Relaxed crystal structures

Li5B6C6 (P-31m), relaxed in r2SCAN:
{"group": "P-31m", "cell": {"a": 4.713, "c": 7.108}, "sites": [["Li", "2c", "1/3", "2/3", 0], ["Li", "1b", 0, 0, 0.5], ["Li", "2d", "1/3", "2/3", 0.5], ["B", "6k", 0.3317, 0, 0.2513], ["C", "6k", 0.665, 0, 0.254]]}

Na5B6C6 (P-31m), relaxed in r2SCAN:
{"group": "P-31m", "cell": {"a": 4.793, "c": 8.487}, "sites": [["Na", "2c", "1/3", "2/3", 0], ["Na", "1b", 0, 0, 0.5], ["Na", "2d", "1/3", "2/3", 0.5], ["B", "6k", 0.3318, 0, 0.252], ["C", "6k", 0.6659, 0, 0.2543]]}

Mg2BeB2C (P-6m2), relaxed in r2SCAN:
{"group": "P-6m2", "cell": {"a": 3.114, "c": 6.829}, "sites": [["Mg", "2g", 0, 0, 0.2542], ["B", "1c", "1/3", "2/3", 0], ["B", "1e", "2/3", "1/3", 0], ["Be", "1d", "1/3", "2/3", 0.5], ["C", "1f", "2/3", "1/3", 0.5]]}

Li5AgB6C6 (R-3m), relaxed in r2SCAN:
{"group": "R-3m", "cell": {"a": 2.756, "c": 65.534}, "sites": [["Ag", "3a", 0, 0, 0], ["Li", "6c", 0, 0, 0.3934], ["Li", "6c", 0, 0, 0.4466], ["Li", "3b", 0, 0, 0.5], ["B", "6c", 0, 0, 0.7003], ["B", "6c", 0, 0, 0.0865], ["B", "6c", 0, 0, 0.8066], ["C", "6c", 0, 0, 0.0345], ["C", "6c", 0, 0, 0.7532], ["C", "6c", 0, 0, 0.1399]]}

Li5AuB6C6 (R-3m), relaxed in r2SCAN:
{"group": "R-3m", "cell": {"a": 2.763, "c": 65.292}, "sites": [["Au", "3a", 0, 0, 0], ["Li", "6c", 0, 0, 0.3932], ["Li", "6c", 0, 0, 0.4465], ["Li", "3b", 0, 0, 0.5], ["B", "6c", 0, 0, 0.7002], ["B", "6c", 0, 0, 0.0863], ["B", "6c", 0, 0, 0.8065], ["C", "6c", 0, 0, 0.0344], ["C", "6c", 0, 0, 0.753], ["C", "6c", 0, 0, 0.1399]]}

Li6B7C5 (P-62m), relaxed in PBEsol:
{"group": "P-62m", "cell": {"a": 4.803, "c": 6.981}, "sites": [["Li", "6i", 0.6667, 0, 0.2477], ["B", "1a", 0, 0, 0], ["B", "3f", 0.3458, 0, 0], ["C", "2c", "1/3", "2/3", 0], ["B", "1b", 0, 0, 0.5], ["B", "2d", "1/3", "2/3", 0.5], ["C", "3g", 0.3334, 0, 0.5]]}

LiMg3B8C8 (P2), relaxed in r2SCAN:
{"group": "P2", "cell": {"a": 4.722, "b": 5.401, "c": 7.392, "beta": 90.21}, "sites": [["Mg", "1a", 0, 0.96, 0], ["Mg", "1c", 0.5, 0.3005, 0], ["Mg", "1b", 0, 0.4795, 0.5], ["Li", "1d", 0.5, 0.8008, 0.5], ["B", "2e", 0.3384, 0.009, 0.2502], ["B", "2e", 0.3379, 0.5117, 0.2555], ["B", "2e", 0.8371, 0.2565, 0.2453], ["B", "2e", 0.8347, 0.7575, 0.2549], ["C", "2e", 0.6682, 0.0075, 0.2344], ["C", "2e", 0.6688, 0.5071, 0.2604], ["C", "2e", 0.1696, 0.259, 0.2397], ["C", "2e", 0.1676, 0.7593, 0.2629]]}

Be6BC2 (Immm), relaxed in r2SCAN:
{"group": "Immm", "cell": {"a": 3.062, "b": 4.455, "c": 9.386}, "sites": [["B", "2a", 0, 0, 0], ["C", "4i", 0, 0, 0.3323], ["Be", "4h", 0, 0.235, 0.5], ["Be", "8l", 0, 0.2523, 0.1685]]}

ScNb2CN2 (P-3m1), relaxed in r2SCAN:
{"group": "P-3m1", "cell": {"a": 3.163, "c": 7.686}, "sites": [["Sc", "1a", 0, 0, 0], ["N", "2d", "1/3", "2/3", 0.1657], ["Nb", "2d", "1/3", "2/3", 0.6547], ["C", "1b", 0, 0, 0.5]]}

Sc2Nb4C3N3 (P-3m1), relaxed in r2SCAN:
{"group": "P-3m1", "cell": {"a": 3.163, "c": 15.471}, "sites": [["N", "1a", 0, 0, 0], ["Sc", "2d", "1/3", "2/3", 0.0836], ["N", "2d", "1/3", "2/3", 0.8327], ["Nb", "2c", 0, 0, 0.2536], ["C", "2d", "1/3", "2/3", 0.333], ["Nb", "2d", "1/3", "2/3", 0.5865], ["C", "1b", 0, 0, 0.5]]}

Sc4Nb4C3N5 (R-3m), relaxed in r2SCAN:
{"group": "R-3m", "cell": {"a": 3.167, "c": 61.989}, "sites": [["N", "3a", 0, 0, 0], ["Sc", "6c", 0, 0, 0.6875], ["N", "6c", 0, 0, 0.3756], ["Sc", "6c", 0, 0, 0.0625], ["N", "6c", 0, 0, 0.7506], ["Nb", "6c", 0, 0, 0.4386], ["C", "6c", 0, 0, 0.125], ["Nb", "6c", 0, 0, 0.8118], ["C", "3b", 0, 0, 0.5]]}

Sc3Nb4C3N4 (R-3m), relaxed in PBEsol:
{"group": "R-3m", "cell": {"a": 3.141, "c": 53.86}, "sites": [["Sc", "3a", 0, 0, 0], ["N", "6c", 0, 0, 0.3575], ["Sc", "6c", 0, 0, 0.7142], ["N", "6c", 0, 0, 0.072], ["Nb", "6c", 0, 0, 0.4294], ["C", "6c", 0, 0, 0.7857], ["Nb", "6c", 0, 0, 0.1421], ["C", "3b", 0, 0, 0.5]]}

Sc4Nb4MoC4N5 (P-3m1), relaxed in PBEsol:
{"group": "P-3m1", "cell": {"a": 3.131, "c": 23.039}, "sites": [["N", "1a", 0, 0, 0], ["Sc", "2d", "1/3", "2/3", 0.0557], ["N", "2d", "1/3", "2/3", 0.887], ["Sc", "2c", 0, 0, 0.1673], ["N", "2d", "1/3", "2/3", 0.2248], ["Nb", "2d", "1/3", "2/3", 0.7192], ["C", "2c", 0, 0, 0.3354], ["Nb", "2d", "1/3", "2/3", 0.3897], ["C", "2d", "1/3", "2/3", 0.5535], ["Mo", "1b", 0, 0, 0.5]]}

Sc4Nb5C4N5 (P-3m1), relaxed in PBEsol:
{"group": "P-3m1", "cell": {"a": 3.141, "c": 23.117}, "sites": [["N", "1a", 0, 0, 0], ["Sc", "2d", "1/3", "2/3", 0.0555], ["N", "2d", "1/3", "2/3", 0.8877], ["Sc", "2c", 0, 0, 0.1666], ["N", "2d", "1/3", "2/3", 0.2235], ["Nb", "2d", "1/3", "2/3", 0.7204], ["C", "2c", 0, 0, 0.3334], ["Nb", "2d", "1/3", "2/3", 0.388], ["C", "2d", "1/3", "2/3", 0.5556], ["Nb", "1b", 0, 0, 0.5]]}

Sc4Nb5C4N5 (P-3m1), relaxed in r2SCAN:
{"group": "P-3m1", "cell": {"a": 3.164, "c": 23.28}, "sites": [["N", "1a", 0, 0, 0], ["Sc", "2d", "1/3", "2/3", 0.0556], ["N", "2d", "1/3", "2/3", 0.8878], ["Sc", "2c", 0, 0, 0.1667], ["N", "2d", "1/3", "2/3", 0.2233], ["Nb", "2d", "1/3", "2/3", 0.7199], ["C", "2c", 0, 0, 0.3332], ["Nb", "2d", "1/3", "2/3", 0.3876], ["C", "2d", "1/3", "2/3", 0.5555], ["Nb", "1b", 0, 0, 0.5]]}

Sc4Nb5C4N5 (P63mc), relaxed in r2SCAN:
{"group": "P6_3mc", "cell": {"a": 3.152, "c": 46.871}, "sites": [["Nb", "2a", 0, 0, 0], ["N", "2b", "1/3", "2/3", 0.0279], ["Sc", "2b", "1/3", "2/3", 0.5564], ["N", "2a", 0, 0, 0.0831], ["Sc", "2b", "1/3", "2/3", 0.1118], ["C", "2b", "1/3", "2/3", 0.6413], ["Nb", "2a", 0, 0, 0.1687], ["C", "2b", "1/3", "2/3", 0.1962], ["Nb", "2b", "1/3", "2/3", 0.7231], ["C", "2a", 0, 0, 0.2514], ["Nb", "2b", "1/3", "2/3", 0.2801], ["C", "2b", "1/3", "2/3", 0.8066], ["Nb", "2a", 0, 0, 0.3328], ["N", "2b", "1/3", "2/3", 0.3615], ["Sc", "2b", "1/3", "2/3", 0.8893], ["N", "2a", 0, 0, 0.4165], ["Sc", "2b", "1/3", "2/3", 0.4448], ["N", "2b", "1/3", "2/3", 0.9718]]}

Sc4Nb5C4N5 (I4mm), relaxed in r2SCAN:
{"group": "I4mm", "cell": {"a": 3.162, "c": 40.352}, "sites": [["Sc", "2a", 0, 0, 0.0006], ["N", "2a", 0, 0, 0.0565], ["Sc", "2a", 0, 0, 0.1115], ["N", "2a", 0, 0, 0.1683], ["Nb", "2a", 0, 0, 0.2238], ["C", "2a", 0, 0, 0.2784], ["Nb", "2a", 0, 0, 0.3334], ["C", "2a", 0, 0, 0.3888], ["Nb", "2a", 0, 0, 0.4439], ["N", "2a", 0, 0, 0.5005], ["Sc", "2a", 0, 0, 0.5559], ["N", "2a", 0, 0, 0.6122], ["Sc", "2a", 0, 0, 0.667], ["N", "2a", 0, 0, 0.7218], ["Nb", "2a", 0, 0, 0.7772], ["C", "2a", 0, 0, 0.8332], ["Nb", "2a", 0, 0, 0.8895], ["C", "2a", 0, 0, 0.9444]]}
